Relaxed crystal structures

Ho2InGe2 (P4/mbm), relaxed in r2SCAN:
{"group": "P4/mbm", "cell": {"a": 7.31, "c": 4.159}, "sites": [["Ho", "4h", 0.1778, 0.6778, 0.5], ["In", "2a", 0, 0, 0], ["Ge", "4g", 0.3784, 0.8784, 0]]}

Ho2AlGe2 (P4/mbm), relaxed in r2SCAN:
{"group": "P4/mbm", "cell": {"a": 6.915, "c": 4.299}, "sites": [["Ho", "4h", 0.1765, 0.6765, 0.5], ["Al", "2a", 0, 0, 0], ["Ge", "4g", 0.3705, 0.8705, 0]]}

Ho2AlGe2 (Immm), relaxed in r2SCAN:
{"group": "Immm", "cell": {"a": 4.067, "b": 5.954, "c": 8.62}, "sites": [["Ho", "4j", 0.5, 0, 0.288], ["Al", "2a", 0, 0, 0], ["Ge", "4h", 0, 0.2164, 0.5]]}

Ho2RhCu2 (P4/mbm), relaxed in r2SCAN:
{"group": "P4/mbm", "cell": {"a": 6.995, "c": 3.777}, "sites": [["Ho", "4h", 0.1886, 0.6886, 0.5], ["Rh", "2a", 0, 0, 0], ["Cu", "4g", 0.382, 0.882, 0]]}

Ho5Ru2Cu3 (R-3m), relaxed in r2SCAN:
{"group": "R-3m", "cell": {"a": 4.798, "c": 29.489}, "sites": [["Cu", "3a", 0, 0, 0], ["Cu", "6c", 0, 0, 0.2015], ["Ru", "6c", 0, 0, 0.3999], ["Ho", "6c", 0, 0, 0.0988], ["Ho", "6c", 0, 0, 0.3003], ["Ho", "3b", 0, 0, 0.5]]}

Ho2AlSn2 (P4/mbm), relaxed in r2SCAN:
{"group": "P4/mbm", "cell": {"a": 7.395, "c": 4.521}, "sites": [["Ho", "4h", 0.1726, 0.6726, 0.5], ["Al", "2a", 0, 0, 0], ["Sn", "4g", 0.3629, 0.8629, 0]]}
